Relaxed crystal structures

La3Rh2Ge4 (C2/m), relaxed in r2SCAN:
{"group": "C2/m", "cell": {"a": 11.634, "b": 4.315, "c": 8.501, "beta": 109.71}, "sites": [["La", "2a", 0, 0, 0], ["La", "4i", 0.3869, 0, 0.313], ["Rh", "4i", 0.3012, 0, 0.6352], ["Ge", "4i", 0.108, 0, 0.3927], ["Ge", "4i", 0.2861, 0, 0.9245]]}

Y2Fe3RhGe4 (P-4m2), relaxed in r2SCAN:
{"group": "P-4m2", "cell": {"a": 3.97, "c": 10.786}, "sites": [["Rh", "1a", 0, 0, 0], ["Fe", "1b", 0.5, 0.5, 0], ["Fe", "1c", 0.5, 0.5, 0.5], ["Fe", "1d", 0, 0, 0.5], ["Y", "2g", 0, 0.5, 0.2516], ["Ge", "2g", 0, 0.5, 0.6345], ["Ge", "2g", 0, 0.5, 0.8649]]}

Y2Fe3RhGe4 (P-4m2), relaxed in PBEsol:
{"group": "P-4m2", "cell": {"a": 4.017, "c": 9.86}, "sites": [["Rh", "1a", 0, 0, 0], ["Fe", "1b", 0.5, 0.5, 0], ["Fe", "1c", 0.5, 0.5, 0.5], ["Fe", "1d", 0, 0, 0.5], ["Y", "2g", 0, 0.5, 0.2569], ["Ge", "2g", 0, 0.5, 0.6143], ["Ge", "2g", 0, 0.5, 0.8737]]}

La2Fe3RhGe4 (P-4m2), relaxed in r2SCAN:
{"group": "P-4m2", "cell": {"a": 4.179, "c": 10.589}, "sites": [["Rh", "1a", 0, 0, 0], ["Fe", "1b", 0.5, 0.5, 0], ["Fe", "1c", 0.5, 0.5, 0.5], ["Fe", "1d", 0, 0, 0.5], ["La", "2g", 0, 0.5, 0.2521], ["Ge", "2g", 0, 0.5, 0.6222], ["Ge", "2g", 0, 0.5, 0.8771]]}

Fe3RhGe4 (R3), relaxed in r2SCAN:
{"group": "R3", "cell": {"a": 6.696, "c": 8.285}, "sites": [["Rh", "3a", 0, 0, 0.133], ["Fe", "9b", 0.3432, 0.4271, 0.2906], ["Ge", "3a", 0, 0, 0.8393], ["Ge", "9b", 0.9567, 0.2244, 0.3898]]}

Y2Fe3RhGe4 (Ibam), relaxed in r2SCAN:
{"group": "Ibam", "cell": {"a": 5.644, "b": 11.294, "c": 10.618}, "sites": [["Rh", "4a", 0, 0, 0.25], ["Fe", "4b", 0.5, 0, 0.25], ["Fe", "8g", 0, 0.2503, 0.25], ["Y", "8j", 0.249, 0.1233, 0], ["Ge", "16k", 0.2521, 0.1262, 0.3822]]}

CoRhGe (Cmcm), relaxed in r2SCAN:
{"group": "Cmcm", "cell": {"a": 3.849, "b": 8.335, "c": 4.893}, "sites": [["Co", "4a", 0, 0, 0], ["Rh", "4c", 0, 0.3002, 0.25], ["Ge", "4c", 0, 0.6125, 0.25]]}

CoRhGe (Pnma), no spin, relaxed in r2SCAN:
{"group": "Pnma", "cell": {"a": 5.119, "b": 3.89, "c": 7.585}, "sites": [["Co", "4c", 0.0363, 0.25, 0.2179], ["Rh", "4c", 0.1787, 0.25, 0.5656], ["Ge", "4c", 0.6912, 0.25, 0.6094]]}

Y3ThFe6Rh2Ge8 (Cm), relaxed in r2SCAN:
{"group": "Im", "cell": {"a": 11.358, "b": 10.562, "c": 5.739, "beta": 89.47}, "sites": [["Th", "2a", 0.1238, 0, 0.2563], ["Y", "2a", 0.877, 0, 0.7572], ["Y", "2a", 0.6246, 0, 0.251], ["Y", "2a", 0.3767, 0, 0.7472], ["Rh", "4b", -0.0052, 0.2501, 0.0041], ["Fe", "4b", 0.0114, 0.2475, 0.4996], ["Fe", "4b", 0.2482, 0.2483, 0.0198], ["Fe", "4b", 0.7468, 0.2498, -0.0074], ["Ge", "4b", 0.1231, 0.3837, 0.2481], ["Ge", "4b", 0.8797, 0.3803, 0.7406], ["Ge", "4b", 0.6283, 0.3804, 0.2597], ["Ge", "4b", 0.37, 0.3773, 0.7652]]}
